Relaxed structures: amorphous Al59Hf33Ta8 oxide

A learned potential made each cell by melting and quenching, and DFT then relaxed it at 0 K.

A cell of the glass, with its volume free (Al21Hf12O63Ta3), relaxed in r2SCAN+rVV10:
99
Lattice="10.4706 0 0 0 10.4706 0 0 0 10.4706" pbc="T T T"
O 7.023 0.656 0.052
Al 8.434 1.877 0.193
Hf 8.529 9.229 0.226
O 5.366 6.781 0.305
O 2.738 7.769 0.265
O 4.487 1.724 0.421
O 9.542 0.463 0.566
O 4.223 4.196 0.57
Hf 8.565 5.364 0.826
O 7.927 7.302 0.999
O 10.309 8.569 0.992
Al 0.783 10.143 0.993
Al 0.639 2.645 1.182
Al 6.246 7.938 1.384
O 4.85 9.156 1.435
Hf 5.606 0.531 1.592
O 9.321 2.901 1.566
O 1.63 3.938 1.838
O 10.153 6.048 1.914
O 1.059 1.16 1.989
O 2.987 5.92 1.989
O 7.269 9.548 2.088
Al 3.505 4.135 2.194
Hf 3.388 7.994 2.214
O 2.116 9.527 2.31
O 7.645 4.855 2.615
Al 1.238 5.555 2.598
Al 10.162 7.766 2.607
O 6.599 1.949 2.674
O 5.603 7.116 2.793
O 5.001 4.34 3.199
Al 6.181 5.599 3.336
O 10.158 9.518 3.298
O 1.297 7.273 3.358
Al 1.204 0.053 3.536
O 4.579 0.423 3.483
O 3.22 2.79 3.46
Hf 8.33 3.039 3.454
O 8.649 7.599 3.726
Hf 8.26 9.721 3.849
O 8.835 1.141 4.094
Hf 5.131 2.412 4.133
O 1.098 4.771 4.155
Al 1.749 3.12 4.339
O 3.711 8.205 4.283
O 1.001 1.539 4.531
O 6.877 3.307 4.814
Al 2.03 7.824 4.874
O 6.591 8.869 4.888
O 9.669 3.419 5.023
Ta 4.89 9.685 4.999
O 6.557 5.825 5.127
O 1.619 9.53 5.103
Al 9.948 1.699 5.512
O 5.72 1.021 5.614
Ta 8.04 7.142 5.559
Al 0.363 4.769 5.852
O 9.421 6.005 5.927
O 8.922 9.004 5.901
O 4.592 3.464 5.975
Al 6.146 4.327 6.043
O 1.863 3.549 6.075
O 1.808 6.6 6.121
O 8.46 1.488 6.54
O 3.863 9.644 6.476
O 0.219 0.497 6.797
Al 1.982 10.156 6.752
Al 6.727 1.598 7.008
Al 3.205 2.907 6.957
O 7.097 7.388 7.163
O 2.691 1.226 7.401
O 6.943 3.586 7.418
Ta 9.013 10.192 7.378
O 10.454 4.231 7.595
Al 2.329 7.004 7.722
O 7.079 10.342 7.676
O 1.861 8.737 7.925
O 5.642 1.669 8.466
Hf 8.656 3.938 8.509
O 3.922 7.381 8.526
O 3.484 3.254 8.645
O 5.171 5.187 8.767
O 1.979 5.656 8.902
Hf 6.259 6.919 8.898
O 9.32 9.151 8.857
O 8.949 2.063 8.988
Al 0.97 4.204 9.107
Al 6 10.405 9.094
O 7.846 5.75 9.296
O 4.26 10.1 9.262
Al 2.961 8.917 9.393
Hf 3.008 1.372 9.457
Hf 5.433 3.371 9.604
O 6.632 8.778 9.788
O 1.345 2.649 9.98
O 9.991 4.558 10.072
O 1.858 10.291 10.056
Hf 3.634 5.97 10.191
O 7.364 3.487 10.394

A cell of the glass, with its volume free (Al21Hf12O63Ta3), relaxed in r2SCAN+rVV10:
99
Lattice="10.5633 0 0 0 10.5633 0 0 0 10.5633" pbc="T T T"
O 6.143 7.385 0
O 0.164 1.215 0.315
O 0.621 6.06 0.337
O 8.383 9.678 0.263
O 2.425 10.372 0.372
Al 3.862 3.589 0.455
O 4.657 1.985 0.636
Ta 10.104 10.045 0.72
O 2.322 2.362 0.827
Hf 9.347 5.916 1.004
Hf 6.539 9.072 0.961
O 7.282 5.041 1.15
O 9.682 3.899 1.228
Hf 7.929 2.924 1.438
O 2.849 7.7 1.363
O 6.904 1.049 1.537
Hf 2.253 5.774 1.655
O 4.759 9.74 1.759
O 4.175 4.719 1.861
Hf 3.398 0.848 2.018
Hf 0.547 2.545 2.09
O 8.626 7.349 2.169
O 9.217 1.482 2.385
O 10.406 9.445 2.439
O 5.865 7.431 2.502
O 1.61 4.179 2.673
Hf 5.882 5.229 2.748
O 0.38 6.357 2.889
Al 7.797 0.57 3.016
O 6.739 3.408 3.006
Ta 4.031 8.383 2.967
O 7.359 9.47 2.981
O 1.552 1.178 3.111
O 2.669 9.657 3.19
Al 10.129 7.932 3.351
O 4.499 1.613 3.495
O 3.394 6.57 3.465
Al 7.398 7.773 3.522
O 10.214 3.463 3.939
Al 0.671 4.94 4.072
Al 1.333 10.329 4.313
O 6.937 6.178 4.388
O 5.019 4.433 4.539
O 7.629 1.448 4.581
O 8.843 7.713 4.594
O 0.646 8.645 4.642
O 4.833 8.923 4.564
Hf 5.764 2.456 4.687
Al 3.672 5.535 4.816
O 2.144 4.827 5.118
Al 8.614 6.014 5.26
O 0.144 0.846 5.427
Hf 9.271 2.503 5.401
O 10.425 5.918 5.436
O 8.143 4.234 5.527
O 2.595 0.002 5.645
Al 4.29 10.037 5.786
Al 0.46 7.538 5.994
O 5.123 0.997 6.058
O 4.437 6.365 6.108
Hf 6.241 5.342 6.514
O 0.479 3.189 6.55
O 3.066 2.688 6.743
O 5.829 3.333 6.748
Al 2.038 4.088 6.69
O 7.952 6.463 6.847
O 1.948 7.982 6.841
Hf 1.543 1.149 6.935
O 4.577 9.149 7.267
Al 4.565 2.018 7.439
O 8.797 2.442 7.564
O 10.137 7.627 7.603
O 2.442 5.307 7.841
Hf 3.607 7.297 7.819
Al 10.274 3.226 8.178
Al 9.119 6.243 8.17
O 5.464 6.311 8.244
Al 7.206 2.864 8.308
O 1.044 10.298 8.254
O 7.382 4.633 8.369
Al 0.868 8.546 8.373
O 3.427 0.893 8.532
O 5.836 1.787 8.635
O 10.366 4.944 8.581
O 1.098 2.334 8.766
Al 4.528 10.023 8.826
O 1.938 7.296 9.21
Al 1.453 5.548 9.338
O 3.824 8.59 9.49
Ta 6.452 5.7 9.79
O 8.49 6.435 9.811
Al 1.845 1.202 9.933
O 5.873 10.227 9.966
O 7.561 2.527 10.104
O 5.222 4.357 10.089
O 0.473 8.81 10.234
Al 6.113 1.376 10.405
O 2.609 4.766 10.458
Al 2.4 8.615 10.526

A cell of the glass, with its volume free (Al21Hf12O63Ta3), relaxed in r2SCAN+rVV10:
99
Lattice="10.4268 0 0 0 10.4268 0 0 0 10.4268" pbc="T T T"
O 9.517 2.534 0.07
O 1.355 3.688 0.139
O 8.959 5.125 0.101
O 8.629 7.918 0.063
Al 5.186 9.888 0.181
Hf 3.323 4.199 0.504
O 6.662 6.447 0.508
Al 4.889 6.782 0.637
O 2.968 7.533 0.578
Hf 8.036 1.178 0.907
O 3.689 2.227 0.858
O 6.693 10.198 0.906
O 9.713 0.021 1.138
Al 0.401 2.662 1.229
O 3.724 10.101 1.185
O 7.368 3.067 1.462
Hf 8.666 6.577 1.603
O 4.439 5.418 1.735
O 1.369 1.344 1.945
O 4.93 8.07 1.969
Al 3.179 8.493 2.022
Al 3.1 1.077 2.079
O 2.261 4.362 2.395
O 0.108 6.199 2.494
Al 0.418 10.345 2.525
O 10.041 3.328 2.708
O 9.817 8.585 2.739
O 1.757 9.238 2.719
O 7.968 5.139 2.822
O 7.993 1.076 2.981
O 7.544 7.629 3.136
Al 0.673 4.652 3.153
Al 3.43 5.484 3.171
O 2.681 7.078 3.194
Al 0.908 7.649 3.26
Al 5.874 8.129 3.385
Hf 7.902 3.09 3.489
O 3.609 0.907 3.774
Hf 8.409 9.609 3.795
O 6.228 9.697 4.027
O 10.133 0.401 4.073
Al 7.173 5.983 4.16
O 5.971 2.207 4.331
O 5.564 6.775 4.44
Al 5.268 0.648 4.471
O 3.912 4.663 4.619
O 6.848 4.299 4.749
O 1.09 4.92 4.843
O 0.736 7.727 5.018
O 1.476 2.242 5.293
Al 10.232 1.628 5.378
O 8.948 2.915 5.35
Al 5.26 3.559 5.359
Al 2.927 1.158 5.518
O 8.262 6.169 5.507
O 8.649 9.069 5.653
O 3.711 8.052 5.932
Al 4.688 6.534 6.031
Al 2.018 8.453 5.991
O 4.55 0.3 6.063
O 3.732 2.741 6.116
Ta 2.238 4.07 6.068
O 1.971 10.216 6.218
O 5.641 5.071 6.471
Hf 9.668 7.212 6.459
Hf 7.892 4.409 6.706
O 9.905 0.635 6.808
O 3.273 5.528 7.003
O 6.168 2.907 7.261
O 5.757 7.472 7.31
Al 8.533 9.887 7.321
O 1.161 3.7 7.53
O 9.601 5.491 7.463
O 1 8.057 7.458
Hf 4.836 9.229 7.451
O 6.82 10.33 7.543
O 8.509 8.074 7.86
Hf 0.935 10.202 8.084
Al 6.266 1.432 8.22
Hf 4.876 4.604 8.273
O 8.593 3.465 8.398
O 3.117 8.919 8.396
O 6.974 5.332 8.541
O 3.518 3.3 8.944
O 9.418 10.164 8.917
O 4.814 0.616 9.097
O 1.904 1.054 9.095
Hf 10.408 4.244 9.067
Hf 7.094 7.298 9.092
O 1.086 5.976 9.336
Ta 2.173 7.445 9.289
Al 3.423 1.674 9.556
O 7.121 1.902 9.648
O 3.992 5.953 9.592
O 5.45 8.431 9.641
O 0.962 8.805 9.931
Ta 7.492 3.851 10.069
O 5.588 3.991 10.129
Al 9.737 9.211 10.324

A cell of the glass, with its volume free (Al23Hf12O66Ta3), relaxed in r2SCAN+rVV10:
104
Lattice="10.6378 0 0 0 10.6378 0 0 0 10.6378" pbc="T T T"
Hf 5.038 10.482 0.04
O 3.524 3.659 0.079
O 4.814 6.239 0.071
Al 1.592 0.071 0.18
O 0.224 1.168 0.339
Al 8.02 3.893 0.252
Al 8.472 7.262 0.552
Hf 2.885 5.653 0.669
O 3.186 0.449 0.765
O 6.395 4.172 0.815
O 10.068 6.395 0.801
Al 4.991 3.13 0.954
O 0.958 9.474 1.262
Al 5.819 5.775 1.545
O 9.195 3.763 1.6
O 1.407 4.823 1.767
O 7.569 6.325 1.83
O 8.707 8.6 1.815
Hf 9.789 10.469 1.819
Al 10.32 5.064 1.87
O 5.449 10.456 1.914
O 8.23 1.098 2.224
O 4.296 4.693 2.204
O 2.556 7.03 2.339
O 5.516 7.492 2.269
O 4.796 2.137 2.422
Al 3.764 0.444 2.583
Al 1.56 8.76 2.812
Al 8.938 2.617 2.995
O 3.171 9.463 3.015
O 10.488 1.671 3.067
Ta 7.389 7.947 3.22
Hf 6.534 1.047 3.348
O 7.154 3.059 3.325
O 2.655 1.567 3.398
Al 3.665 3.167 3.444
O 0.032 9.5 3.516
O 10.322 5.585 3.554
O 7.16 9.715 3.613
Hf 4.123 7.741 3.729
Hf 1.723 5.756 3.85
Al 1.172 2.117 4.133
O 2.044 3.758 4.158
O 4.774 0.406 4.401
O 1.746 7.854 4.434
O 3.605 5.965 4.625
O 6.032 7.377 4.564
O 9.291 3.239 4.75
O 8.656 7.839 4.787
O 4.703 3.408 4.885
O 7.771 5.365 4.939
Al 9.938 9.089 5.049
Hf 6.773 3.639 5.248
O 7.18 1.506 5.311
Hf 9.684 5.158 5.454
O 3.941 8.477 5.631
O 9.231 10.582 5.649
O 0.751 1.694 5.839
Al 4.181 4.839 5.806
O 0.974 5.815 5.881
Al 2.092 8.419 6.108
Ta 4.61 10.274 6.067
O 6.272 9.374 6.234
O 5.775 5.224 6.298
Hf 9.273 1.984 6.444
Hf 6.822 6.978 6.358
O 0.202 8.548 6.527
O 2.564 10.178 6.454
Al 7.77 10.201 6.561
O 3.014 4.64 7.088
O 8.684 6.241 7.142
O 7.589 3.359 7.229
O 9.974 3.926 7.157
O 4.963 0.906 7.417
Hf 1.441 0.791 7.54
Al 1.716 5.872 7.586
O 2.495 7.541 7.63
O 7.97 0.885 7.67
O 8.303 8.846 7.651
Al 9.702 7.688 7.768
O 5.819 7.163 7.992
Al 8.626 4.64 8.089
O 10.304 1.317 8.233
O 5.216 3.527 8.434
O 0.239 6.455 8.405
O 2.538 2.066 8.478
Hf 6.449 1.842 8.591
Ta 3.428 3.659 8.79
Al 2.648 8.436 9.157
O 1.768 10.008 9.157
O 2.274 5.184 9.297
O 6.53 10.426 9.334
Al 7.959 9.302 9.422
Al 5.515 7.452 9.632
O 9.473 8.024 9.644
O 8.387 5.136 9.723
O 4.278 8.774 9.718
Al 9.511 1.259 9.813
O 8.182 2.443 9.87
Al 0.257 7.035 10.06
O 7.045 8.014 10.326
O 5.414 1.813 10.407
O 1.933 7.4 10.397
O 8.913 10.385 10.456

A cell of the glass, with its volume free (Al21Hf12O63Ta3), relaxed in r2SCAN+rVV10:
99
Lattice="10.4445 0 0 0 10.4445 0 0 0 10.4445" pbc="T T T"
O 1.212 0.88 0.016
O 3.031 6.88 0.063
O 9.621 3.095 0.43
O 3.039 2.366 0.474
O 3.292 10.018 0.457
O 7.156 8.056 0.775
O 6.347 0.04 0.902
O 6.482 2.938 0.902
O 5.572 5.769 0.945
Ta 2.49 8.454 1.023
O 8.285 5.077 1.335
O 3.129 4.662 1.524
Al 3.971 6.245 1.547
Al 6.601 4.454 1.66
Al 9.806 6.977 1.655
O 0.646 8.281 1.656
O 4.368 8.065 1.805
Hf 1.809 1.549 1.899
Al 9.623 3.936 2.035
O 9.875 0.689 2.108
O 0.158 5.481 2.06
Hf 6.145 9.078 2.276
O 0.921 3.209 2.436
Al 1.733 4.887 2.571
O 2.515 6.747 2.679
Al 10.404 9.484 2.775
O 1.82 10.102 2.826
O 9.054 7.995 2.861
O 5.745 4.301 3.193
O 3.401 1.75 3.268
O 8.739 3.183 3.332
O 7.415 9.971 3.627
O 6.327 7.435 3.684
Hf 8.7 1.166 3.845
O 4.861 9.618 3.944
Hf 4.974 2.837 4.123
Al 8.028 7.19 4.053
O 6.611 1.742 4.281
O 2.021 4.878 4.285
O 8.745 5.661 4.449
O 10.084 10.024 4.423
Hf 3.004 0.051 4.509
Al 2.377 6.666 4.487
Al 4.846 7.872 4.697
O 2.983 8.417 4.908
Al 8.819 3.93 5.025
O 4.119 6.295 5.006
Hf 6.246 0.017 5.369
O 0.85 7.17 5.413
O 9.34 2.16 5.481
O 4.388 1.017 5.664
O 8.509 7.877 5.652
O 1.758 2.389 5.834
Al 1.487 4.074 5.755
Al 9.428 9.347 5.892
O 4.58 3.596 5.966
O 10.276 4.539 5.98
Al 9.766 6.255 6.049
O 8.189 0.085 6.12
O 5.849 8.463 6.124
O 7.469 3.62 6.2
O 1.869 10.264 6.168
Al 4.23 5.264 6.417
Al 1.768 8.473 6.405
O 2.49 5.086 6.826
O 8.187 5.961 6.977
O 6.315 1.072 7.115
Al 1.333 1.276 7.086
Hf 8.234 1.97 7.213
O 5.715 5.8 7.217
O 0.114 8.947 7.204
Ta 6.931 7.358 7.318
Hf 4.619 2.114 7.465
O 2.77 7.661 7.56
Al 7.155 4.578 7.75
O 10.232 1.332 8.057
O 0.069 6.445 8.085
O 2.73 1.444 8.173
O 8.226 8.498 8.218
O 6.11 3.239 8.438
O 8.723 3.656 8.396
Hf 2.213 6.108 8.62
O 3.611 4.662 9.042
O 5.952 7.97 8.986
Ta 10.13 8.215 8.999
O 7.415 5.717 9.236
O 4.886 1.183 9.342
O 7.748 1.162 9.315
O 1.361 8.511 9.715
Al 3.141 0.964 9.829
O 1.111 4.673 9.842
Hf 9.443 4.871 9.762
Hf 7.169 9.583 9.8
Al 6.284 2.139 9.888
Hf 9.777 1.235 10.087
O 9.242 9.66 10.134
Al 6.453 6.742 10.253
Al 2.738 3.995 10.379
O 9.571 6.92 10.361

A cell of the glass, with its volume free (Al21Hf12O63Ta3), relaxed in r2SCAN+rVV10:
99
Lattice="10.3254 0 0 0 10.3254 0 0 0 10.3254" pbc="T T T"
Al 3.598 2.284 0.04
O 5.398 1.27 0.069
Hf 6.083 9.414 0.121
O 9.835 9.961 0.084
O 9.731 4.386 0.236
O 4.132 8.439 0.407
Al 8.645 3.072 0.533
Hf 0.937 1.018 0.593
O 1.896 2.892 0.577
Al 1.238 4.514 0.933
Hf 2.397 7.25 0.964
O 5.369 5.543 1.179
O 7.157 8.025 1.256
O 7.041 3.011 1.38
Al 8.969 7.852 1.424
O 9.741 2.12 1.536
O 2.832 5.355 1.515
O 0.444 7.726 1.635
O 6.915 0.195 1.766
O 4.36 2.83 1.755
Al 5.641 1.504 1.916
Al 4.217 4.509 2.304
O 8.583 6.319 2.376
O 4.452 0.247 2.505
Hf 6.503 6.583 2.499
O 1.015 0.411 2.553
O 0.664 4.442 2.667
O 9.074 9.166 2.714
O 2.358 8.4 2.809
O 4.79 7.49 2.891
Al 0.586 9.029 2.943
Al 7.117 3.396 3.093
Al 7.997 0.209 3.198
Al 9.584 5.258 3.311
Hf 0.189 2.441 3.356
O 5.955 4.681 3.353
Ta 4.015 9.111 3.474
O 8.733 3.748 3.557
O 6.699 1.803 3.709
O 2.15 2.301 3.855
O 3.575 4.754 4.028
O 9.271 1.168 4.28
O 6.696 6.704 4.616
O 0.435 8.732 4.746
O 5.426 9.055 4.814
O 7.644 9.954 4.896
Al 2.469 3.754 4.983
O 9.825 5.812 4.972
Al 2.351 1.076 5.12
O 3.2 9.896 5.135
Hf 5.169 5.374 5.252
Al 7.013 8.318 5.287
O 0.72 3.584 5.503
O 5.537 3.387 5.57
Al 10.246 7.338 5.656
Hf 6.989 1.842 5.888
O 4.111 7.14 5.929
Hf 9.538 10.109 5.89
O 3.005 2.391 6.104
O 8.66 8.014 6.098
O 0.924 0.891 6.166
O 8.241 3.623 6.316
Al 9.761 4.576 6.332
O 5.24 0.891 6.463
O 3.234 4.81 6.562
Ta 4.688 9.412 6.694
O 1.013 6.823 6.938
O 6.347 8.423 6.942
O 8.412 0.938 7.095
O 5.789 5.175 7.343
Ta 2.869 6.706 7.286
Hf 4.474 3.141 7.378
Hf 1.227 2.478 7.543
O 3.032 8.704 7.578
Al 7.385 4.357 7.698
O 6.424 2.64 7.821
O 8.688 5.762 7.765
O 0.306 4.257 7.921
O 9.797 9.227 7.904
Hf 7.953 7.847 8.148
O 2.94 2.354 8.527
O 4.897 9.76 8.631
Al 8.912 0.552 8.887
O 0.242 1.45 8.892
O 3.626 6.287 8.928
Al 9.997 5.505 9.203
O 7.591 9.614 9.153
O 6.412 7.309 9.285
Al 0.122 8.647 9.441
Al 3.306 9.389 9.413
O 4.745 3.574 9.492
O 7.18 4.374 9.481
Hf 5.461 5.61 9.533
O 8.088 1.925 9.666
Al 6.415 2.622 9.681
O 1.792 8.483 9.722
O 9.297 7.308 9.779
O 1.228 5.903 10.057
O 2.812 0.556 10.295
